Relaxed surfaces of Sr2Li6PbO6 (R-3)

Miller indices refer to the conventional cell with roughly a = 6.0 Å, c = 16.6 Å. A slab's termination, or an adsorbate's site, needn't be the most stable one. Unless it was free, the lattice is the bulk crystal's, which may come from another functional.

A (2-1-13) slab (24 Li, 24 O, 4 Pb and 8 Sr atoms), relaxed in r2SCAN with the first 30 atoms held:
60
Lattice="6.6894 0 0 2.725 10.0969 0 0 0 24.9619" pbc="T T F"
Li 2.044 4.892 10.369
Li 2.953 8.173 10.412
Li 1.179 1.516 10.453
O 2.633 2.936 10.968
O 3.56 6.261 11.022
O 4.431 9.6 10.969
Pb 3.964 0.735 11.147
Sr 5.794 7.463 11.14
Sr 4.86 4.104 11.153
O 6.222 1.968 11.325
O 7.094 5.306 11.271
O 8.021 8.631 11.325
Li 2.786 10.051 11.84
Li 1.012 3.395 11.881
Li 1.921 6.675 11.924
Li 4.769 9.573 13.038
Li 2.953 2.757 13.081
Li 3.904 6.197 13.122
O 4.431 4.183 13.637
O 5.358 7.617 13.637
O 3.56 0.845 13.691
Sr 5.794 2.047 13.808
Pb 6.689 5.416 13.815
Sr 7.585 8.785 13.822
O 3.13 9.987 13.94
O 1.332 3.215 13.994
O 2.258 6.649 13.993
Li 2.786 4.635 14.509
Li 3.737 8.075 14.55
Li 1.921 1.259 14.593
Li 6.1 0.204 8.018
Li 6.981 3.479 8.031
Li 7.89 6.905 8.017
O 0.844 1.574 8.413
Sr 3.075 2.804 8.441
O 1.728 4.963 8.43
Pb 3.885 6.178 8.402
O 2.643 8.297 8.452
Sr 4.868 9.502 8.454
O 4.375 0.622 8.704
O 5.295 3.928 8.779
O 6.218 7.405 8.767
Li 6.707 5.396 9.268
Li 7.67 8.78 9.328
Li 5.875 2.021 9.354
Li 4.779 4.131 15.608
Li 5.709 7.469 15.634
Li 3.947 0.756 15.694
O 5.359 2.223 16.183
O 7.161 8.843 16.195
O 6.279 5.53 16.258
O 2.237 1.188 16.532
Sr 7.579 3.348 16.521
O 3.12 4.578 16.549
Sr 1.821 6.747 16.508
O 4.047 7.951 16.51
Pb 2.805 10.071 16.56
Li 3.672 2.673 16.931
Li 4.554 5.948 16.944
Li 5.489 9.344 16.945

A (11-20) slab (48 Li, 48 O, 8 Pb and 16 Sr atoms), relaxed in r2SCAN with the first 54 atoms held:
120
Lattice="6.6894 0 0 2.4787 17.8516 0 0 0 27.476" pbc="T T F"
O 1.332 0.813 11.685
Li 2.953 1.834 11.677
O 6.222 3.758 11.746
Li 1.179 4.74 11.726
O 4.369 6.794 11.745
O 2.571 9.738 11.685
Li 4.192 10.76 11.677
O 7.462 12.684 11.746
Li 2.418 13.666 11.726
O 5.608 15.72 11.745
Li 6.008 7.786 11.772
Li 7.247 16.712 11.772
O 4.431 0.705 12.711
Li 5.885 5.603 12.685
O 7.524 6.595 12.712
Li 4.025 8.649 12.731
O 5.671 9.63 12.711
Li 7.124 14.528 12.685
O 8.763 15.521 12.712
Li 5.264 17.575 12.731
Li 1.012 2.629 12.78
O 2.633 3.65 12.772
Li 2.251 11.554 12.78
O 3.872 12.576 12.772
Pb 0 0 13.738
Sr 4.86 2.968 13.738
Sr 3.069 5.958 13.738
Pb 1.239 8.926 13.738
Sr 6.099 11.893 13.738
Sr 4.308 14.884 13.738
Li 3.904 0.277 14.745
O 5.296 5.275 14.704
Li 6.917 6.297 14.696
Li 5.143 9.203 14.745
O 6.535 14.201 14.704
Li 8.156 15.223 14.696
O 0.405 2.331 14.764
Li 2.044 3.323 14.792
O 3.497 8.221 14.765
O 1.644 11.257 14.764
Li 3.283 12.249 14.792
O 4.737 17.147 14.765
Li 1.921 1.14 15.704
O 3.56 2.132 15.731
Li 6.75 4.186 15.75
O 1.706 5.167 15.73
Li 3.16 10.066 15.704
O 4.799 11.058 15.731
Li 7.989 13.112 15.75
O 2.946 14.093 15.73
Li 4.976 7.091 15.799
O 6.597 8.113 15.791
Li 6.215 16.017 15.799
O 7.836 17.039 15.791
Pb 0.445 0.309 7.626
Sr 3.445 6.151 7.618
Sr 6.51 12.124 7.632
Li 5.749 15.823 8.486
O 0.67 2.195 8.736
Li 6.793 4.11 8.699
O 5.336 5.405 8.746
O 3.646 8.14 8.73
O 6.66 14.218 8.68
O 4.715 17.362 8.688
Li 3.121 10.046 8.814
O 1.7 11.447 8.753
Li 3.926 0.394 8.907
Li 6.899 6.41 8.938
Li 5.226 9.122 8.917
Li 8.216 15.254 8.933
Li 2.249 3.256 8.998
O 1.754 5.226 8.963
O 4.929 11.052 9.013
Li 3.344 12.347 9.018
O 8.174 17.265 9.198
Li 1.97 1.155 9.807
O 3.588 2.091 9.808
Li 8.056 13.104 9.805
O 2.938 14.134 9.811
Li 4.97 7.137 9.867
O 6.591 8.098 9.852
Sr 5.859 1.593 10.614
Pb 4.238 4.482 10.628
Sr 2.195 7.525 10.619
Sr 7.135 10.417 10.615
Pb 5.331 13.611 10.648
Sr 3.472 16.386 10.641
Pb 3.691 4.443 16.848
Sr 6.935 10.391 16.835
Pb 5.077 13.166 16.828
Sr 5.734 1.401 16.857
Sr 2.07 7.333 16.862
Sr 3.272 16.361 16.861
O 1.337 0.827 17.624
Li 2.958 1.788 17.609
O 4.341 6.835 17.668
Li 5.959 7.77 17.669
O 7.469 12.643 17.665
Li 2.352 13.673 17.671
O 2.233 9.513 18.278
Li 1.03 2.516 18.538
O 6.175 3.7 18.513
Li 5.68 5.67 18.478
Li 2.192 11.523 18.543
Li 7.063 14.431 18.458
O 5.478 15.725 18.463
Li 4.003 8.532 18.569
Li 5.181 17.656 18.559
O 4.283 0.786 18.746
O 2.593 3.521 18.73
O 7.258 6.731 18.74
O 8.707 15.33 18.723
Li 7.287 16.732 18.662
Li 1.136 4.816 18.777
O 5.693 9.415 18.788
O 3.748 12.56 18.796
Li 4.658 10.954 18.99
Sr 3.898 14.653 19.844
Sr 4.483 2.774 19.858
Pb 7.484 8.617 19.85

A (2-1-16) slab (30 Li, 30 O, 5 Pb and 10 Sr atoms), relaxed in r2SCAN with the first 21 atoms held:
75
Lattice="9.0114 0 0 -4.0457 9.6439 0 0 0 24.6369" pbc="T T F"
O 6.273 0.742 10.714
O 4.898 3.906 10.673
O 3.521 7.186 10.672
O 0.533 7.784 11.848
O 3.284 1.34 11.891
O 1.908 4.619 11.89
Li 3.663 3.396 12.046
Li 5.074 0.21 12.112
Li 2.313 6.7 12.078
Pb 0.92 2.276 12.318
Sr -0.438 5.487 12.329
Sr -1.768 8.709 12.308
Li 5.777 4.343 12.525
Li 7.189 1.156 12.591
Li 4.493 7.496 12.559
O 7.567 3.212 12.746
O 4.898 9.577 12.747
O 6.273 6.412 12.788
O 4.578 3.81 13.923
O 5.954 0.646 13.964
O 3.284 7.01 13.965
Pb 5.954 0.775 7.446
O 6.826 2.828 7.883
O 5.554 6.068 7.945
O 3.852 9.543 7.907
Li -0.492 1.753 8.037
Sr 4.504 3.791 8.117
Li -1.801 4.912 8.094
Sr 3.169 7.121 8.113
Li -2.633 7.755 8.167
O 3.618 1.59 8.715
Li 2.047 2.759 8.673
O 2.288 4.75 8.688
Li 0.729 5.937 8.679
O 0.907 7.867 8.675
Li -0.415 9.288 8.685
O 0.574 2.137 9.708
O -0.708 5.263 9.735
O -2.019 8.655 9.719
Li 2.318 0.966 9.988
Li 0.938 4.16 10.009
Li -0.438 7.371 9.966
Sr 4.499 9.463 10.247
Sr 7.19 2.964 10.299
Li 4.536 1.752 10.418
Pb 5.743 6.154 10.36
Li 1.694 8.433 10.38
Li 3.054 5.118 10.461
Li 6.315 2.801 14.218
Li 3.751 9.079 14.176
Sr 3.661 1.588 14.338
Li 5.112 5.763 14.257
Pb 1.062 8.042 14.277
Sr 2.306 4.734 14.39
Li 0.902 0.392 14.628
Li -0.478 3.586 14.649
Li -1.768 6.825 14.671
O 1.266 2.415 14.929
O -0.187 5.541 14.918
O -1.498 8.934 14.902
O 7.233 2.962 15.922
O 4.517 9.446 15.949
Li -0.207 1.793 15.964
Li -1.791 4.909 15.952
O 5.899 6.33 15.962
Li -2.935 8.259 15.958
Sr 6.348 0.761 16.52
Li 0.427 6.442 16.47
Sr 3.637 7.075 16.524
Li -0.405 9.285 16.543
Li 2.332 2.799 16.6
O 2.954 4.653 16.73
O 1.252 8.128 16.692
O 4.025 1.725 16.754
Pb 4.897 3.777 17.191

A (10-11) slab (36 Li, 36 O, 6 Pb and 12 Sr atoms), relaxed in r2SCAN with the first 40 atoms held:
90
Lattice="6.6894 0 0 -1.2393 10.7762 0 0 0 30.4036" pbc="T T F"
Li -0.228 4.679 12.022
Li 2.497 10.067 12.022
O 4.983 3.164 12.245
O 1.019 8.552 12.245
Pb 2.725 2.005 12.701
Pb 5.45 7.393 12.701
O 0.467 0.846 13.157
O 3.192 6.234 13.157
Li 1.713 4.719 13.38
Li 4.438 10.107 13.38
Li 5.511 1.67 13.691
Li 1.546 7.058 13.691
O 4.057 0.181 13.947
O 0.092 5.57 13.947
Sr 4.554 4.463 14.364
Sr 0.59 9.851 14.364
O 2.32 3.361 14.857
O 5.045 8.749 14.857
Li 0.804 1.848 14.968
Li 3.529 7.236 14.968
Li 0.681 4.167 15.436
Li 3.406 9.555 15.436
O 5.855 2.654 15.546
O 1.89 8.042 15.546
Sr 3.621 1.552 16.04
Sr -0.344 6.94 16.04
O 1.393 0.445 16.457
O 4.118 5.833 16.457
Li 2.664 4.345 16.713
Li 5.389 9.733 16.713
Li 6.462 1.296 17.023
Li 2.497 6.684 17.023
O 1.019 5.169 17.246
O 3.744 10.557 17.246
Pb 5.45 4.01 17.702
Pb 1.486 9.398 17.702
O 3.192 2.851 18.158
O -0.772 8.239 18.158
Li 1.713 1.336 18.381
Li 4.438 6.724 18.381
Pb 6.361 0.077 7.791
Li 5.419 3.495 7.84
O 0.343 4.285 8.223
O 3.314 9.717 8.391
Li 1.435 5.672 8.523
Li 1.705 8.421 8.687
O -0.029 9.409 8.705
Li 1.693 10.591 8.799
O 4.09 3.638 9.107
Sr 1.728 2.714 9.265
Sr 4.584 7.83 9.253
Li 5.855 4.685 9.533
O 6.3 1.176 9.743
O 2.301 6.91 9.679
Li 3.581 10.613 10.131
Li 4.667 2.217 10.235
O 3.121 0.682 10.464
O 5.757 6.142 10.667
Li 0.747 7.052 10.721
Sr 3.455 4.993 10.986
Sr -0.292 10.32 11.022
O 4.118 9.192 11.4
O 1.375 3.707 11.537
Li 2.723 7.835 11.696
Li -0.05 2.329 11.819
Li 4.261 9.074 18.584
Li 1.488 3.568 18.708
O 2.836 7.696 18.866
O 0.092 2.211 19.004
Sr 4.503 1.083 19.381
Sr 0.755 6.41 19.417
Li 3.463 4.351 19.682
O 5.143 5.261 19.737
O 1.09 10.721 19.939
Li -0.456 9.186 20.169
Li 0.63 0.79 20.272
O 1.91 4.493 20.725
O 4.6 10.227 20.661
Li 5.045 6.718 20.871
Sr 2.483 8.689 21.139
Sr -0.373 3.573 21.15
O 0.121 7.765 21.296
Li 2.518 0.812 21.605
O 4.24 1.994 21.699
Li 2.506 2.983 21.717
Li 2.776 5.731 21.88
O 0.897 1.686 22.013
O 3.868 7.118 22.181
Pb 5.778 0.55 22.612
Li 5.481 7.908 22.564

A (0001) slab (12 Li, 12 O, 2 Pb and 4 Sr atoms), relaxed in r2SCAN:
30
Lattice="6.038 0 0 -3.019 5.2291 0 0 0 25.5757" pbc="T T F"
Li 1.003 1.778 7.741
Li -1.981 3.471 7.741
Li 0.977 5.209 7.741
O -1.016 1.768 8.349
O 1.995 3.465 8.349
O -0.98 5.225 8.349
Pb 0 0 9.815
Sr 3.019 1.743 9.968
Sr 0 3.486 10.013
O 3.977 0 11.493
O 1.031 1.785 11.493
O -1.988 3.444 11.493
Li 1.886 0.059 12.169
Li 5.044 1.604 12.169
Li 2.127 3.566 12.169
Li 0.994 1.882 13.407
Li -1.886 3.427 13.407
Li 0.892 5.149 13.407
O 1.988 0.042 14.082
O 5.007 1.701 14.082
O 2.061 3.486 14.082
Sr 0 0 15.563
Sr 3.019 1.743 15.607
Pb 0 3.486 15.761
O 4.043 0.021 17.227
O 1.016 1.718 17.227
O 3.999 3.491 17.227
Li 1.981 0.015 17.835
Li 5.035 1.708 17.835
Li 2.042 3.506 17.835
